Relaxed surfaces of BaSrSiO4 (P212121)

Miller indices refer to the conventional cell with roughly a = 5.7 Å, b = 7.3 Å, c = 9.8 Å. A slab's termination, or an adsorbate's site, needn't be the most stable one. Unless it was free, the lattice is the bulk crystal's, which may come from another functional.

A (001) slab (8 Ba, 32 O, 8 Si and 8 Sr atoms), relaxed in r2SCAN:
56
Lattice="5.7536 0 0 0 7.3355 0 0 0 34.3937" pbc="T T F"
Sr 2.95 1.512 8.163
O 4.392 6.93 8.402
O 1.348 7.094 8.425
O 5.547 1.895 9.049
O 2.833 3.853 8.984
Ba 5.693 4.494 8.993
Si 5.709 0.266 9.075
Si 2.813 3.429 10.561
O 5.721 6.999 10.63
O 2.678 1.815 10.682
Ba 2.825 6.592 10.721
O 4.178 3.98 11.298
O 1.509 4.119 11.298
Sr 0.068 1.888 11.772
Sr 5.682 5.568 12.814
O 1.569 0.241 13.236
O 4.254 0.479 13.223
Ba 2.943 3.015 13.873
O 0.046 3.247 13.983
O 3.181 5.548 14.012
Si 2.962 7.156 13.983
O 2.92 0.442 15.506
Si 0.083 3.866 15.508
O 0.314 5.469 15.458
Ba 0.067 0.664 15.606
O 1.36 3.202 16.292
O 4.444 3.448 16.261
Sr 2.795 5.476 16.679
Sr 2.959 1.808 17.715
O 4.394 6.869 18.101
O 1.31 7.116 18.133
Ba 5.686 4.332 18.788
Si 5.67 0.199 18.886
O 5.44 1.802 18.936
O 2.833 4.109 18.887
O 2.572 1.88 20.381
Si 2.792 3.488 20.41
O 5.707 6.915 20.411
Ba 2.811 6.683 20.521
O 4.185 3.909 21.158
O 1.5 4.147 21.17
Sr 0.071 1.901 21.579
Sr 5.686 5.555 22.622
O 1.576 0.313 23.095
O 4.245 0.451 23.096
Ba 2.928 2.924 23.672
O 3.076 5.483 23.712
O 0.033 3.332 23.763
Si 2.941 7.097 23.832
Si 0.044 3.934 25.319
O 0.206 5.563 25.345
O 2.921 0.185 25.409
Ba 0.061 0.827 25.401
O 1.361 3.262 25.992
O 4.405 3.426 25.969
Sr 2.804 5.179 26.23

A (010) slab (8 Ba, 32 O, 8 Si and 8 Sr atoms), relaxed in r2SCAN with the first 24 atoms held:
56
Lattice="5.7536 0 0 0 9.8179 0 0 0 30.4832" pbc="T T F"
Ba 2.945 0.838 12.764
O 0.041 0.704 12.92
O 1.349 8.205 12.946
Si 2.789 4.114 13.217
O 4.442 8.254 13.23
O 4.189 3.345 13.585
Si 0.087 9.023 13.599
O 1.528 3.297 13.87
O 2.836 5.613 13.895
Ba 5.685 5.746 14.051
Sr 5.666 1.933 15.248
Sr 2.789 7.884 15.235
O 0.358 9.135 15.193
O 3.234 0.683 15.291
Ba 2.808 4.071 16.432
O 5.712 4.204 16.588
O 4.404 6.521 16.613
Si 2.964 0.795 16.884
O 1.312 6.473 16.898
O 1.565 1.564 17.253
Si 5.666 5.704 17.266
O 4.226 1.612 17.538
O 2.918 9.113 17.563
Ba 0.069 8.98 17.719
O 2.89 0.387 8.037
Sr 2.778 7.813 8.135
Ba 2.849 3.739 9.129
O 4.134 6.19 9.139
O 0.223 4.243 9.321
O 0.997 6.843 9.32
Si 2.956 0.649 9.623
Si 5.599 5.753 9.778
O 4.219 1.517 10.187
O 1.638 1.389 10.25
O 3.052 8.951 10.307
Ba 0.072 9.117 10.499
O 5.408 5.798 11.411
Sr 0.092 2.987 11.49
O 2.557 4.223 11.609
Sr 2.957 6.798 11.59
Sr 0.08 3.02 18.893
O 5.434 5.595 18.874
Sr 2.969 6.831 18.993
O 2.531 4.02 19.072
Ba 2.949 0.701 19.984
O 0.175 0.867 20.176
O 4.515 8.429 20.233
O 1.342 8.301 20.296
Si 2.722 4.065 20.705
Si 0.079 9.169 20.86
O 3.873 2.975 21.163
O 3.099 5.575 21.163
O 1.258 3.628 21.345
Ba 5.725 6.078 21.354
Sr 5.654 2.005 22.348
O 0.014 9.431 22.446

A (100) slab (8 Ba, 32 O, 8 Si and 8 Sr atoms), relaxed in r2SCAN with the first 24 atoms held:
56
Lattice="7.3355 0 0 0 9.8179 0 0 0 27.1286" pbc="T T F"
O 1.785 4.226 11.768
Si 0.191 4.114 12.039
Sr 5.508 7.884 12.039
Ba 4.311 4.071 12.057
O 6.848 5.613 12.085
Ba 0.643 0.838 12.194
Si 3.859 0.795 12.213
Sr 1.84 6.842 12.213
O 3.18 9.113 12.167
O 5.453 0.683 12.484
O 7.158 3.345 13.438
O 3.206 1.612 13.475
O 4.13 6.521 13.654
O 0.177 8.254 13.691
O 1.883 5.592 14.645
Sr 5.496 1.933 14.915
Si 3.477 5.704 14.915
Ba 6.692 5.746 14.934
O 0.487 0.704 15.044
O 4.155 4.204 14.961
Sr 1.828 2.976 15.09
Ba 3.024 8.98 15.071
Si 7.145 9.023 15.09
O 5.551 9.135 15.36
O 4.298 6.39 8.004
O 0.556 8.336 8.069
O 1.923 5.288 8.816
Ba 6.806 6.147 8.81
Ba 3.096 8.499 8.954
Si 3.528 5.476 9.086
O 4.175 3.971 9.27
Si 7.246 9.177 9.28
O 5.602 9.261 9.288
O 0.495 0.893 9.373
Sr 5.507 1.911 9.455
Sr 1.844 2.965 9.587
O 3.744 6.319 10.529
O 0.33 8.346 10.658
O 3.505 1.577 10.818
O 6.912 3.279 10.773
O 3.83 6.486 16.311
O 0.424 8.188 16.355
O 7.005 3.437 16.471
O 3.592 1.41 16.6
Sr 5.492 7.874 17.541
Sr 1.829 6.82 17.673
Si 0.09 4.268 17.849
O 1.734 4.352 17.84
O 6.84 5.802 17.755
O 3.161 8.88 17.858
Si 3.808 0.567 18.042
Ba 4.239 3.59 18.174
O 5.413 0.379 18.313
Ba 0.53 1.238 18.318
O 3.038 1.481 19.125
O 6.779 3.428 19.06

A (012) slab (12 Ba, 48 O, 12 Si and 12 Sr atoms), relaxed in r2SCAN:
84
Lattice="5.7536 0 0 0 17.653 0 0 0 28.107" pbc="T T F"
Ba 3.053 14.957 7.999
O 0.092 15.413 8.031
O 1.472 5.14 8.156
Sr 0.297 0.142 8.65
Ba 5.47 7.528 8.655
O 2.877 7.361 8.773
O 2.921 17.214 9.066
Si 2.477 5.849 9.206
O 4.411 9.987 9.515
Sr 0.121 3.802 9.601
O 3.889 5.109 9.64
Si 0.148 14.897 9.602
O 4.463 1.651 9.756
O 1.348 10.219 9.83
O 1.7 1.788 9.855
O 1.503 14.022 9.87
O 4.491 14.156 9.985
Si 3.052 0.884 10.055
Sr 3.005 11.887 10.436
Si 5.661 10.097 10.535
O 0.29 16.254 10.529
O 1.544 5.913 10.608
Ba 2.759 8.469 11.184
O 5.668 8.625 11.368
O 3.075 0.459 11.647
O 5.35 11.28 11.62
Sr 2.819 15.618 11.588
Ba 2.975 3.717 11.829
Ba 0.094 0.665 12.124
O 0.026 3.81 12.144
Sr 0.068 6.378 12.592
O 2.866 13.274 12.662
Ba 5.712 13.502 12.684
O 2.551 10.596 12.756
O 3.309 5.704 13.452
O 4.417 15.969 13.467
Si 2.814 11.933 13.615
O 1.322 16.201 13.606
Si 0.146 3.399 13.738
Sr 0.118 9.915 13.669
O 1.441 2.407 13.877
O 1.633 7.788 13.983
O 4.51 2.629 14.124
O 4.318 8.01 14.23
Sr 2.994 0.502 14.438
Si 3.023 7.018 14.369
O 4.199 11.869 14.501
Si 5.691 16.137 14.492
O 1.54 12.1 14.64
O 0.432 4.713 14.655
Ba 2.835 14.568 15.423
O 5.743 14.795 15.445
O 5.428 17.474 15.351
Sr 2.945 4.039 15.515
O 2.903 6.607 15.963
Ba 2.971 9.752 15.983
Ba 0.098 6.699 16.278
O 0.198 9.957 16.459
Sr 5.696 12.451 16.519
O 2.473 16.79 16.487
O 2.791 1.792 16.739
Ba 5.636 1.947 16.923
O 4.421 4.504 17.499
Si 2.784 0.319 17.572
O 3.167 11.816 17.578
Sr 0.128 16.183 17.671
Si 0.175 9.532 18.052
O 1.614 13.913 18.122
O 4.379 14.048 18.237
O 4.224 0.197 18.277
O 4.577 8.628 18.252
O 1.586 8.766 18.351
O 1.012 5.308 18.467
Sr 2.998 6.615 18.506
Si 3.025 13.172 18.505
O 1.534 0.43 18.591
Si 5.354 4.567 18.901
O 0.044 10.856 19.041
O 0 3.056 19.334
Ba 2.593 2.889 19.452
Sr 3.173 10.275 19.457
O 4.349 5.277 19.951
O 2.968 12.656 20.076
Ba 0.176 13.112 20.108
